Relaxed structures from a DFT study of interstitial O at the 1/2⟨110⟩ edge dislocation in Rh (Fm-3m)

They can include metastable forms and reference structures, such as a clean host or a free molecule. Learned potentials proposed many of the starting structures, and made any amorphous part.

The defect in the perfect supercell (ORh288), relaxed in PBEsol with the first 48 atoms held:
289
Lattice="21.3903 0 0 10.6951 19.6482 0 0 0 9.2623" pbc="T T T"
Rh 5.348 0 0
Rh 8.021 0 0
Rh 16.043 6.549 0
Rh 18.717 6.549 0
Rh 1.337 2.183 0.772
Rh 4.011 2.183 0.772
Rh 9.358 2.183 0.772
Rh 12.032 2.183 0.772
Rh 17.38 8.733 0.772
Rh 17.38 15.282 0.772
Rh 16.043 4.366 1.544
Rh 18.717 4.366 1.544
Rh 4.011 0 2.316
Rh 6.685 0 2.316
Rh 9.358 0 2.316
Rh 17.38 6.549 2.316
Rh 17.38 13.099 2.316
Rh 2.674 2.183 3.087
Rh 10.695 2.183 3.087
Rh 14.706 4.366 3.859
Rh 17.38 4.366 3.859
Rh 20.053 4.366 3.859
Rh 17.38 10.916 3.859
Rh 17.38 17.465 3.859
Rh 5.348 0 4.631
Rh 8.021 0 4.631
Rh 16.043 6.549 4.631
Rh 18.717 6.549 4.631
Rh 1.337 2.183 5.403
Rh 4.011 2.183 5.403
Rh 9.358 2.183 5.403
Rh 12.032 2.183 5.403
Rh 17.38 8.733 5.403
Rh 17.38 15.282 5.403
Rh 16.043 4.366 6.175
Rh 18.717 4.366 6.175
Rh 4.011 0 6.947
Rh 6.685 0 6.947
Rh 9.358 0 6.947
Rh 17.38 6.549 6.947
Rh 17.38 13.099 6.947
Rh 2.674 2.183 7.719
Rh 10.695 2.183 7.719
Rh 14.706 4.366 8.49
Rh 17.38 4.366 8.49
Rh 20.053 4.366 8.49
Rh 17.38 10.916 8.49
Rh 17.38 17.465 8.49
Rh 2.676 0.002 0
Rh 10.694 0.001 0
Rh 5.343 6.528 0.004
Rh 8.027 6.528 0.004
Rh 10.701 6.543 0.002
Rh 13.372 6.547 -0.001
Rh 21.389 6.548 -0.001
Rh 24.06 6.543 0.002
Rh 13.398 13.1 0.003
Rh 16.053 13.099 0.001
Rh 18.708 13.099 0.001
Rh 21.364 13.1 0.004
Rh 8.239 13.186 0.11
Rh 26.523 13.188 0.112
Rh 6.684 2.18 0.775
Rh 14.706 2.186 0.769
Rh 17.38 2.188 0.768
Rh 20.055 2.186 0.769
Rh 6.684 8.674 0.801
Rh 9.364 8.725 0.773
Rh 12.038 8.728 0.771
Rh 14.709 8.731 0.772
Rh 20.052 8.731 0.772
Rh 22.723 8.729 0.772
Rh 25.397 8.726 0.772
Rh 9.399 15.331 0.784
Rh 12.053 15.291 0.774
Rh 14.714 15.284 0.774
Rh 20.046 15.284 0.774
Rh 22.707 15.292 0.774
Rh 25.36 15.331 0.784
Rh 28.076 15.302 0.764
Rh 2.673 4.364 1.545
Rh 5.348 4.359 1.547
Rh 8.022 4.359 1.548
Rh 10.697 4.364 1.545
Rh 13.37 4.366 1.543
Rh 21.39 4.366 1.543
Rh 10.706 10.911 1.542
Rh 13.377 10.912 1.546
Rh 16.046 10.915 1.544
Rh 18.715 10.914 1.544
Rh 21.384 10.913 1.545
Rh 24.057 10.912 1.542
Rh 10.711 17.485 1.547
Rh 13.375 17.47 1.545
Rh 16.045 17.466 1.544
Rh 18.715 17.466 1.544
Rh 21.385 17.47 1.545
Rh 24.05 17.485 1.547
Rh 26.733 17.48 1.538
Rh 29.418 17.48 1.538
Rh 8.029 10.905 1.552
Rh 26.732 10.904 1.552
Rh 1.343 0.009 2.317
Rh 12.026 0.009 2.317
Rh 14.704 0.007 2.312
Rh 17.381 0.012 2.305
Rh 20.056 0.007 2.312
Rh 4.009 6.543 2.317
Rh 6.686 6.527 2.328
Rh 9.363 6.543 2.317
Rh 12.036 6.547 2.316
Rh 14.708 6.548 2.316
Rh 20.053 6.548 2.315
Rh 22.726 6.548 2.315
Rh 9.411 13.104 2.342
Rh 12.056 13.1 2.322
Rh 14.715 13.099 2.317
Rh 20.046 13.099 2.317
Rh 22.705 13.1 2.322
Rh 25.35 13.106 2.343
Rh 28.076 13.101 2.308
Rh 5.347 2.179 3.089
Rh 8.022 2.179 3.09
Rh 13.369 2.186 3.086
Rh 16.043 2.187 3.084
Rh 18.718 2.187 3.084
Rh 21.39 2.185 3.087
Rh 5.346 8.721 3.092
Rh 8.026 8.721 3.091
Rh 10.7 8.729 3.088
Rh 13.373 8.73 3.086
Rh 16.045 8.732 3.087
Rh 18.716 8.732 3.088
Rh 21.389 8.73 3.087
Rh 24.062 8.729 3.089
Rh 10.713 15.294 3.094
Rh 13.38 15.286 3.092
Rh 16.046 15.283 3.089
Rh 18.714 15.282 3.089
Rh 21.381 15.286 3.091
Rh 24.047 15.295 3.094
Rh 26.732 15.295 3.07
Rh 29.419 15.294 3.072
Rh 28.076 17.487 3.84
Rh 4.01 4.362 3.86
Rh 6.684 4.354 3.867
Rh 9.36 4.362 3.86
Rh 12.034 4.365 3.858
Rh 22.726 4.365 3.859
Rh 6.686 10.913 3.856
Rh 9.373 10.913 3.857
Rh 12.042 10.912 3.86
Rh 14.711 10.915 3.86
Rh 20.05 10.915 3.86
Rh 22.72 10.912 3.86
Rh 25.39 10.914 3.857
Rh 12.039 17.471 3.86
Rh 14.709 17.467 3.86
Rh 20.051 17.467 3.86
Rh 22.722 17.471 3.861
Rh 25.397 17.473 3.856
Rh 30.755 17.472 3.856
Rh 0.003 0.004 4.629
Rh 2.677 0.003 4.632
Rh 10.693 0.003 4.632
Rh 13.367 0.004 4.628
Rh 16.043 0.006 4.626
Rh 18.718 0.006 4.626
Rh 5.347 6.541 4.632
Rh 8.023 6.541 4.633
Rh 10.7 6.544 4.631
Rh 13.372 6.548 4.63
Rh 21.389 6.548 4.63
Rh 24.061 6.545 4.63
Rh 8.054 13.104 4.581
Rh 10.718 13.1 4.639
Rh 13.378 13.099 4.634
Rh 16.046 13.098 4.632
Rh 18.715 13.098 4.633
Rh 21.383 13.099 4.635
Rh 24.043 13.102 4.637
Rh 26.708 13.105 4.58
Rh 6.684 2.178 5.406
Rh 14.706 2.184 5.399
Rh 17.38 2.187 5.4
Rh 20.053 2.185 5.4
Rh 6.686 8.726 5.403
Rh 9.366 8.722 5.4
Rh 12.039 8.729 5.402
Rh 14.709 8.731 5.402
Rh 20.052 8.731 5.403
Rh 22.723 8.73 5.401
Rh 25.396 8.723 5.4
Rh 9.365 15.289 5.399
Rh 12.041 15.285 5.405
Rh 14.71 15.283 5.404
Rh 20.049 15.283 5.404
Rh 22.719 15.285 5.404
Rh 25.395 15.289 5.399
Rh 28.074 15.332 5.36
Rh 2.668 4.357 6.173
Rh 5.346 4.357 6.176
Rh 8.024 4.358 6.176
Rh 10.701 4.357 6.173
Rh 13.371 4.365 6.174
Rh 21.389 4.366 6.174
Rh 8.034 10.905 6.164
Rh 10.703 10.912 6.175
Rh 13.377 10.913 6.173
Rh 16.046 10.914 6.175
Rh 18.715 10.915 6.174
Rh 21.386 10.913 6.173
Rh 24.059 10.914 6.175
Rh 26.73 10.906 6.166
Rh 10.7 17.47 6.172
Rh 13.372 17.467 6.175
Rh 16.044 17.466 6.175
Rh 18.715 17.466 6.176
Rh 21.388 17.467 6.175
Rh 24.06 17.471 6.172
Rh 26.737 17.478 6.164
Rh 29.414 17.477 6.165
Rh 28.077 13.188 6.7
Rh 1.338 0.002 6.945
Rh 12.031 0.002 6.945
Rh 14.705 0.003 6.942
Rh 17.38 0.006 6.942
Rh 20.055 0.003 6.943
Rh 4.001 6.527 6.943
Rh 6.685 6.527 6.944
Rh 9.37 6.527 6.943
Rh 12.037 6.545 6.946
Rh 14.708 6.548 6.946
Rh 20.052 6.548 6.946
Rh 22.724 6.546 6.946
Rh 9.38 13.1 6.936
Rh 14.714 13.099 6.948
Rh 20.047 13.098 6.947
Rh 25.383 13.101 6.936
Rh 12.054 13.099 6.952
Rh 22.708 13.1 6.952
Rh 5.347 2.179 7.72
Rh 8.022 2.179 7.72
Rh 13.369 2.185 7.717
Rh 16.042 2.186 7.715
Rh 18.718 2.186 7.715
Rh 21.391 2.185 7.717
Rh 5.323 8.673 7.704
Rh 8.049 8.674 7.705
Rh 10.705 8.721 7.716
Rh 13.373 8.73 7.718
Rh 16.045 8.731 7.718
Rh 18.715 8.731 7.718
Rh 21.388 8.73 7.717
Rh 24.058 8.722 7.717
Rh 10.704 15.287 7.715
Rh 13.378 15.285 7.72
Rh 16.046 15.283 7.72
Rh 18.714 15.283 7.719
Rh 21.382 15.286 7.72
Rh 24.056 15.287 7.713
Rh 26.733 15.302 7.71
Rh 29.42 15.301 7.71
Rh 4.008 4.359 8.491
Rh 6.685 4.355 8.492
Rh 9.361 4.359 8.492
Rh 12.034 4.364 8.49
Rh 22.726 4.365 8.49
Rh 6.686 10.653 8.49
Rh 9.378 10.905 8.487
Rh 12.048 10.912 8.49
Rh 14.712 10.913 8.49
Rh 20.05 10.913 8.491
Rh 22.715 10.913 8.49
Rh 25.386 10.906 8.487
O 28.074 12.55 8.487
Rh 12.039 17.469 8.488
Rh 14.709 17.467 8.491
Rh 20.051 17.467 8.491
Rh 22.722 17.47 8.489
Rh 25.395 17.477 8.487
Rh 28.076 17.472 8.484
Rh 30.757 17.478 8.488
Rh 0.003 0.005 9.259
Rh 13.367 0.005 9.26
Rh 16.043 0.008 9.255
Rh 18.718 0.008 9.256
Rh 10.764 13.101 9.26
Rh 23.996 13.105 9.261

The defect in the perfect supercell (ORh288), relaxed in PBEsol with the first 44 atoms held:
289
Lattice="21.3903 0 0 10.6951 19.6482 0 0 0 9.2623" pbc="T T T"
Rh 5.348 0 0
Rh 8.021 0 0
Rh 16.043 6.549 0
Rh 18.717 6.549 0
Rh 4.011 2.183 0.772
Rh 6.685 2.183 0.772
Rh 9.358 2.183 0.772
Rh 17.38 8.733 0.772
Rh 17.38 15.282 0.772
Rh 6.685 0 2.316
Rh 14.706 6.549 2.316
Rh 17.38 6.549 2.316
Rh 20.053 6.549 2.316
Rh 17.38 13.099 2.316
Rh 5.348 2.183 3.087
Rh 8.021 2.183 3.087
Rh 16.043 8.733 3.087
Rh 18.717 8.733 3.087
Rh 12.032 4.366 3.859
Rh 22.727 4.366 3.859
Rh 17.38 10.916 3.859
Rh 17.38 17.465 3.859
Rh 5.348 0 4.631
Rh 8.021 0 4.631
Rh 16.043 6.549 4.631
Rh 18.717 6.549 4.631
Rh 4.011 2.183 5.403
Rh 6.685 2.183 5.403
Rh 9.358 2.183 5.403
Rh 17.38 8.733 5.403
Rh 17.38 15.282 5.403
Rh 6.685 0 6.947
Rh 14.706 6.549 6.947
Rh 17.38 6.549 6.947
Rh 20.053 6.549 6.947
Rh 17.38 13.099 6.947
Rh 5.348 2.183 7.719
Rh 8.021 2.183 7.719
Rh 16.043 8.733 7.719
Rh 18.717 8.733 7.719
Rh 12.032 4.366 8.49
Rh 22.727 4.366 8.49
Rh 17.38 10.916 8.49
Rh 17.38 17.465 8.49
Rh 2.677 0.003 0
Rh 10.693 0.003 0
Rh 16.039 0.015 0
Rh 18.722 0.016 0.001
Rh 5.347 6.543 0.003
Rh 8.023 6.543 0.003
Rh 10.698 6.546 0.001
Rh 13.37 6.549 0
Rh 21.39 6.549 0
Rh 24.062 6.546 0.001
Rh 13.38 13.096 0.001
Rh 16.048 13.099 0
Rh 18.713 13.099 0
Rh 21.381 13.096 0.002
Rh 24.035 13.097 -0.001
Rh 8.128 13.012 0.056
Rh 26.633 13.014 0.057
Rh 1.34 2.188 0.773
Rh 12.029 2.188 0.772
Rh 14.703 2.189 0.77
Rh 17.38 2.191 0.769
Rh 20.057 2.189 0.771
Rh 6.685 8.717 0.777
Rh 9.364 8.72 0.774
Rh 12.037 8.729 0.773
Rh 14.708 8.731 0.772
Rh 20.052 8.731 0.772
Rh 22.724 8.729 0.773
Rh 25.397 8.72 0.775
Rh 9.395 15.293 0.787
Rh 12.051 15.285 0.772
Rh 14.712 15.282 0.772
Rh 20.047 15.283 0.772
Rh 22.709 15.284 0.772
Rh 25.364 15.297 0.788
Rh 28.073 15.37 0.884
Rh 2.674 4.367 1.545
Rh 5.348 4.364 1.546
Rh 8.021 4.364 1.547
Rh 10.695 4.367 1.545
Rh 13.369 4.368 1.543
Rh 16.043 4.37 1.541
Rh 18.717 4.37 1.541
Rh 21.391 4.368 1.543
Rh 10.705 10.909 1.546
Rh 13.375 10.913 1.545
Rh 16.045 10.915 1.543
Rh 18.716 10.915 1.544
Rh 21.386 10.913 1.545
Rh 24.056 10.909 1.546
Rh 10.708 17.474 1.546
Rh 13.376 17.468 1.545
Rh 16.045 17.466 1.544
Rh 18.715 17.466 1.544
Rh 21.385 17.468 1.545
Rh 24.052 17.476 1.546
Rh 26.725 17.49 1.549
Rh 29.426 17.491 1.548
Rh 8.026 10.89 1.558
Rh 26.736 10.891 1.556
Rh 1.341 0.005 2.316
Rh 4.013 0.002 2.316
Rh 9.356 0.001 2.316
Rh 12.028 0.006 2.316
Rh 14.703 0.009 2.316
Rh 17.38 0.016 2.316
Rh 20.057 0.01 2.316
Rh 4.01 6.544 2.318
Rh 6.685 6.543 2.319
Rh 9.36 6.545 2.319
Rh 12.034 6.548 2.316
Rh 22.726 6.548 2.316
Rh 9.377 13.093 2.333
Rh 12.046 13.098 2.318
Rh 14.712 13.098 2.315
Rh 20.05 13.098 2.315
Rh 22.714 13.098 2.318
Rh 25.385 13.095 2.332
Rh 28.077 13.085 2.341
Rh 2.676 2.184 3.087
Rh 10.693 2.184 3.088
Rh 13.366 2.19 3.087
Rh 16.042 2.191 3.083
Rh 18.719 2.192 3.083
Rh 21.394 2.19 3.087
Rh 5.345 8.724 3.091
Rh 8.025 8.724 3.089
Rh 10.7 8.726 3.09
Rh 13.372 8.73 3.088
Rh 21.388 8.731 3.088
Rh 24.06 8.727 3.089
Rh 10.71 15.286 3.092
Rh 13.376 15.284 3.087
Rh 16.045 15.282 3.088
Rh 18.715 15.282 3.087
Rh 21.384 15.284 3.087
Rh 24.049 15.287 3.093
Rh 26.721 15.287 3.099
Rh 29.429 15.286 3.098
Rh 4.011 4.364 3.861
Rh 6.684 4.363 3.862
Rh 9.358 4.364 3.861
Rh 14.706 4.368 3.857
Rh 17.38 4.369 3.857
Rh 20.054 4.369 3.857
Rh 6.685 10.902 3.864
Rh 9.37 10.903 3.861
Rh 12.04 10.911 3.859
Rh 14.71 10.914 3.859
Rh 20.051 10.915 3.859
Rh 22.721 10.911 3.859
Rh 25.391 10.904 3.861
Rh 12.04 17.47 3.86
Rh 14.71 17.466 3.86
Rh 20.05 17.466 3.859
Rh 22.72 17.47 3.86
Rh 25.39 17.479 3.858
Rh 28.076 17.48 3.854
Rh 30.76 17.477 3.858
Rh 0.005 0.006 4.629
Rh 2.677 0.002 4.63
Rh 10.693 0.002 4.631
Rh 13.365 0.007 4.629
Rh 16.04 0.009 4.629
Rh 18.72 0.009 4.628
Rh 5.346 6.541 4.635
Rh 8.023 6.541 4.636
Rh 10.699 6.543 4.632
Rh 13.371 6.548 4.631
Rh 21.389 6.548 4.631
Rh 24.061 6.543 4.631
Rh 8.04 13.094 4.621
Rh 10.711 13.094 4.626
Rh 13.376 13.097 4.632
Rh 16.045 13.099 4.631
Rh 18.716 13.099 4.631
Rh 21.384 13.097 4.632
Rh 24.051 13.095 4.626
Rh 26.723 13.095 4.622
Rh 1.339 2.184 5.402
Rh 12.03 2.185 5.403
Rh 14.705 2.188 5.4
Rh 17.38 2.189 5.399
Rh 20.055 2.188 5.4
Rh 6.685 8.717 5.403
Rh 9.361 8.724 5.403
Rh 12.036 8.727 5.403
Rh 14.708 8.731 5.403
Rh 20.052 8.731 5.403
Rh 22.724 8.727 5.403
Rh 25.398 8.723 5.402
Rh 9.377 15.287 5.386
Rh 12.046 15.283 5.4
Rh 14.711 15.283 5.404
Rh 20.049 15.283 5.403
Rh 22.714 15.283 5.401
Rh 25.383 15.288 5.386
Rh 28.074 15.298 5.377
Rh 2.674 4.364 6.176
Rh 5.347 4.362 6.178
Rh 8.022 4.362 6.178
Rh 10.696 4.364 6.176
Rh 13.37 4.365 6.173
Rh 16.043 4.369 6.172
Rh 18.717 4.368 6.172
Rh 21.39 4.365 6.173
Rh 8.035 10.892 6.17
Rh 10.708 10.905 6.173
Rh 13.376 10.913 6.174
Rh 16.045 10.915 6.175
Rh 18.715 10.915 6.175
Rh 21.385 10.913 6.174
Rh 24.053 10.907 6.173
Rh 26.725 10.891 6.171
Rh 10.704 17.472 6.173
Rh 13.374 17.468 6.174
Rh 16.044 17.465 6.175
Rh 18.715 17.466 6.175
Rh 21.385 17.468 6.174
Rh 24.055 17.472 6.173
Rh 26.735 17.491 6.161
Rh 29.415 17.491 6.162
Rh 28.077 13.012 6.835
Rh 1.341 0.003 6.945
Rh 4.013 0.001 6.947
Rh 9.357 0.001 6.947
Rh 12.028 0.004 6.945
Rh 14.701 0.013 6.944
Rh 17.38 0.016 6.941
Rh 20.059 0.013 6.944
Rh 4.008 6.543 6.948
Rh 6.685 6.541 6.949
Rh 9.361 6.543 6.948
Rh 12.036 6.545 6.946
Rh 22.724 6.544 6.946
Rh 9.397 13.085 6.931
Rh 12.051 13.097 6.947
Rh 14.713 13.098 6.947
Rh 20.048 13.099 6.947
Rh 22.71 13.096 6.947
Rh 25.365 13.088 6.932
Rh 2.675 2.184 7.719
Rh 10.694 2.184 7.719
Rh 13.367 2.187 7.718
Rh 16.042 2.19 7.716
Rh 18.717 2.19 7.716
Rh 21.393 2.186 7.718
Rh 5.343 8.717 7.718
Rh 8.026 8.718 7.718
Rh 10.701 8.725 7.72
Rh 13.372 8.729 7.718
Rh 21.388 8.729 7.718
Rh 24.059 8.726 7.72
Rh 10.726 15.284 7.719
Rh 13.379 15.285 7.717
Rh 16.048 15.282 7.719
Rh 18.713 15.282 7.718
Rh 21.381 15.285 7.718
Rh 24.034 15.286 7.72
Rh 26.633 15.368 7.664
Rh 29.518 15.367 7.661
Rh 4.01 4.364 8.492
Rh 6.685 4.363 8.493
Rh 9.359 4.364 8.492
Rh 14.705 4.368 8.488
Rh 17.38 4.37 8.488
Rh 20.054 4.368 8.489
Rh 6.685 10.873 8.493
Rh 9.377 10.892 8.487
Rh 12.045 10.908 8.49
Rh 14.711 10.915 8.491
Rh 20.05 10.914 8.491
Rh 22.716 10.91 8.49
Rh 25.385 10.892 8.486
O 28.077 14.19 8.491
Rh 12.044 17.471 8.491
Rh 14.71 17.466 8.49
Rh 20.049 17.466 8.49
Rh 22.715 17.473 8.491
Rh 25.383 17.489 8.494
Rh 28.076 17.509 8.489
Rh 30.766 17.489 8.496
Rh 0.006 0.007 9.26
Rh 13.364 0.007 9.261
Rh 10.727 13.095 9.261
